Relaxed structures from a DFT study of these cases:
- a Si dangling bond (backed by three Si) with added Cl near the interface of Al2O3 on Si(001)
- a Si dangling bond (backed by three Si) near the interface of Al2O3 on Si(001)

They can include metastable forms and reference structures, such as a clean host or a free molecule. Learned potentials proposed many of the starting structures, and made any amorphous part.

A periodic cell (Al54ClH3O93Si104, charge -2), relaxed in HSE06:
255
Lattice="10.8885 0 0 0 10.8885 0 0.0498 0.3116 31.9149" pbc="T T T"
O 1.413 4.216 0.112
O 4.008 7.095 0.137
Si 8.357 2.585 0.547
Si 5.083 5.921 0.533
Si 5.999 10.427 0.508
Si 0.212 5.282 0.555
Si 10.688 0.473 0.672
Si 2.538 3.171 0.733
Si 3.014 8.252 0.738
Si 7.728 8.764 0.674
Si 1.368 6.95 1.833
Si 6.866 1.335 1.851
Si 9.54 4.161 1.901
Si 6.785 6.969 1.855
Si 9.498 9.711 1.889
Si 1.412 1.544 1.998
Si 4.101 4.332 1.99
Si 4.301 9.674 2.011
Si 5.515 2.834 3.166
Si 8.189 5.59 3.185
Si 0.029 8.317 3.19
Si 2.838 0.149 3.256
Si 2.707 5.652 3.327
Si 8.21 0.138 3.361
Si 10.881 2.858 3.35
Si 5.533 8.267 3.389
Si 4.16 1.532 4.616
Si 6.855 4.207 4.567
Si 9.556 6.954 4.579
Si 1.422 9.663 4.574
Si 9.566 1.494 4.711
Si 1.384 4.242 4.664
Si 4.106 6.95 4.693
Si 6.886 9.636 4.719
Si 0.083 0.119 5.986
Si 5.498 0.152 6.007
Si 2.778 2.87 5.985
Si 8.196 2.884 6.006
Si 0.025 5.611 5.993
Si 5.496 5.552 5.97
Si 2.754 8.328 6.005
Si 8.25 8.277 6.033
Si 4.145 4.215 7.348
Si 1.432 1.491 7.354
Si 6.863 1.505 7.379
Si 9.572 4.234 7.363
Si 6.858 6.907 7.357
Si 1.407 6.957 7.366
Si 4.126 9.673 7.365
Si 9.625 9.653 7.36
Si 2.778 0.135 8.736
Si 8.261 0.13 8.708
Si 0.052 2.849 8.708
Si 5.494 2.869 8.723
Si 2.792 5.58 8.701
Si 8.224 5.577 8.74
Si 0.073 8.316 8.742
Si 5.499 8.291 8.707
Si 4.153 1.493 10.073
Si 9.605 1.478 10.112
Si 1.425 4.216 10.051
Si 6.876 4.2 10.094
Si 4.148 6.928 10.091
Si 9.587 6.964 10.081
Si 6.901 9.642 10.051
Si 1.416 9.674 10.121
Si 5.579 0.152 11.382
Si 2.753 2.822 11.409
Si 0.068 5.594 11.393
Si 2.782 8.293 11.446
Si 0.059 0.125 11.526
Si 8.214 2.822 11.464
Si 5.556 5.589 11.453
Si 8.242 8.309 11.472
Si 4.18 4.152 12.698
Si 9.594 4.235 12.729
Si 4.227 9.679 12.685
Si 1.376 6.949 12.803
Si 6.907 1.421 12.879
Si 1.437 1.504 12.87
Si 6.933 6.932 12.866
Si 9.55 9.659 12.911
Si 2.833 5.532 13.975
Si 5.479 2.796 14.133
Si 10.879 2.902 14.138
Si 5.564 8.399 14.104
Si 2.908 10.981 14.088
Si 8.309 5.518 14.209
Si 10.881 8.261 14.257
Si 8.233 11.003 14.396
Si 4.145 6.978 15.236
Si 1.489 4.225 15.347
Si 1.467 9.722 15.394
Si 6.884 4.1 15.458
Si 4.157 1.461 15.575
Si 9.653 1.591 15.685
Si 9.545 6.86 15.749
Si 6.787 9.59 15.773
Si 2.238 2.358 16.546
Si 5.617 5.73 16.507
Si 0.673 0.624 16.626
Si 2.672 8.148 16.618
Si 0.539 5.794 16.771
Si 5.641 0.379 17.1
Si 7.973 2.68 17.054
O 1.576 7.021 17.132
Si 7.976 8.041 17.163
Cl 9.816 9.531 17.171
O 6.705 6.662 17.436
O 6.979 1.349 17.516
H 4.755 5.09 17.53
O 3.594 8.691 17.81
O 2.296 2.543 18.194
O 0.471 5.045 18.222
O 8.171 3.393 18.457
O 5.267 0.267 18.744
O 7.999 8.378 18.766
Al 1.577 0.799 19.085
Al 1.192 3.624 19.229
Al 6.398 6.269 19.235
O 1.526 9.976 19.34
Al 6.987 0.875 19.468
Al 3.684 8.284 19.491
O 8.732 0.571 19.623
O 0.371 2.059 19.614
O 2.592 4.764 19.576
O 5.353 7.591 19.622
O 5.588 4.773 19.692
O 7.958 5.673 19.791
Al 1.172 6.041 19.759
O 2.216 7.473 20.032
Al 8.552 9.601 20.038
Al 7.47 3.872 20.119
O 10.67 7.177 20.111
O 6.518 2.304 20.308
O 2.908 1.043 20.371
Al 0.826 8.757 20.363
Al 4.422 11.025 20.41
Al 4.046 4.531 20.495
Al 9.832 1.641 20.552
O 0.396 4.629 20.595
O 6.863 10.222 20.58
Al 9.057 6.706 20.686
O 4.276 9.348 20.779
O 10.135 9.598 20.809
O 9.017 3.164 21.09
Al 6.029 8.513 21.093
O 8.069 8.145 21.222
O 4.155 3.097 21.525
O 6.107 6.73 21.851
O 5.089 0.775 21.95
O 10.579 0.946 21.999
Al 2.901 1.858 21.955
Al 5.815 2.517 22.039
O 6.888 4.089 22.023
O 3.456 5.513 21.982
Al 10.394 4.486 22.079
O 1.341 9.185 22.128
O 9.065 5.724 22.191
O 1.613 3.063 22.369
Al 10.631 10.052 22.498
Al 4.663 6.501 22.754
O 6.207 9.128 22.837
Al 6.642 10.919 22.799
O 7.316 1.685 22.857
Al 8.306 3.137 22.883
Al 2.19 4.639 22.887
O 0.724 5.601 23.022
Al 7.19 5.633 23.031
Al 8.207 8.47 22.981
O 2.194 0.854 23.249
O 9.992 8.327 23.236
O 10.073 3.197 23.346
O 3.964 7.974 23.311
O 8.349 10.254 23.267
Al 0.477 1.87 23.377
Al 2.412 8.768 23.406
O 5.246 2.766 23.937
Al 10.914 6.987 23.918
O 5.484 5.601 24.004
O 7.691 7.135 24.015
O 10.781 10.815 24.231
O 7.957 4.365 24.253
Al 4.985 9.192 24.286
O 2.962 4.211 24.426
O 5.707 10.853 24.473
O 1.468 7.817 24.573
Al 4.73 4.239 24.675
O 3.148 9.737 24.769
Al 9.156 10.504 24.826
Al 2.077 0.446 25.007
Al 5.046 1.44 25.033
O 1.03 2.084 25.204
O 10.27 6.152 25.339
Al 8.855 5.089 25.54
O 3.412 1.573 25.625
Al 7.396 7.695 25.668
O 5.711 8.321 25.682
O 8.548 9.072 25.705
Al 2.328 3.136 25.773
O 8.568 0.617 26.198
Al 2.012 8.482 26.156
O 1.408 10.254 26.437
O 5.852 2.018 26.533
O 4.507 4.367 26.465
O 7.741 6.115 26.463
O 1.843 4.876 26.642
O 9.846 4.242 26.791
O 3.469 7.454 26.766
Al 0.263 5.77 26.896
Al 3.413 5.72 27.031
Al 7.336 1.382 27.148
O 0.8 7.544 27.167
Al 5.184 8.13 27.432
Al 8.23 9.781 27.352
O 2.78 2.867 27.668
Al 4.737 2.887 27.652
O 7.265 8.311 27.696
Al 0.403 10.881 27.74
Al 9.653 3 27.97
O 9.932 9.749 27.971
O 7.947 2.654 28.162
Al 7.627 6.612 28.177
O 7.043 10.911 28.208
O 10.619 1.55 28.314
O 5.669 6.566 28.276
O 4.693 9.425 28.427
Al 10.65 8.156 28.47
O 9.434 6.925 28.57
Al 1.901 4.222 28.682
O 0.488 5.254 28.668
O 4.446 1.372 28.787
O 3.33 5.282 28.807
Al 2.716 1.57 28.915
O 5.614 3.79 28.944
O 1.798 10.977 28.937
Al 5.463 10.771 29.128
O 7.965 5.241 29.299
Al 5 5.407 29.399
Al 7.297 3.649 29.522
Al 9.817 5.429 29.617
O 9.886 3.523 29.667
O 1.654 2.756 29.806
O 0.569 8.625 29.871
Al 10.883 2.115 30.132
Al 1.407 9.976 30.372
O 5.719 10.921 30.854
O 0.414 0.486 31.029
O 5.488 5.567 31.031
O 7.529 3.179 31.157
O 10.291 5.996 31.186
H 8.199 8.695 31.209
O 2.582 9.619 31.538
H 3.358 2.837 31.553
O 9.778 2.009 31.893
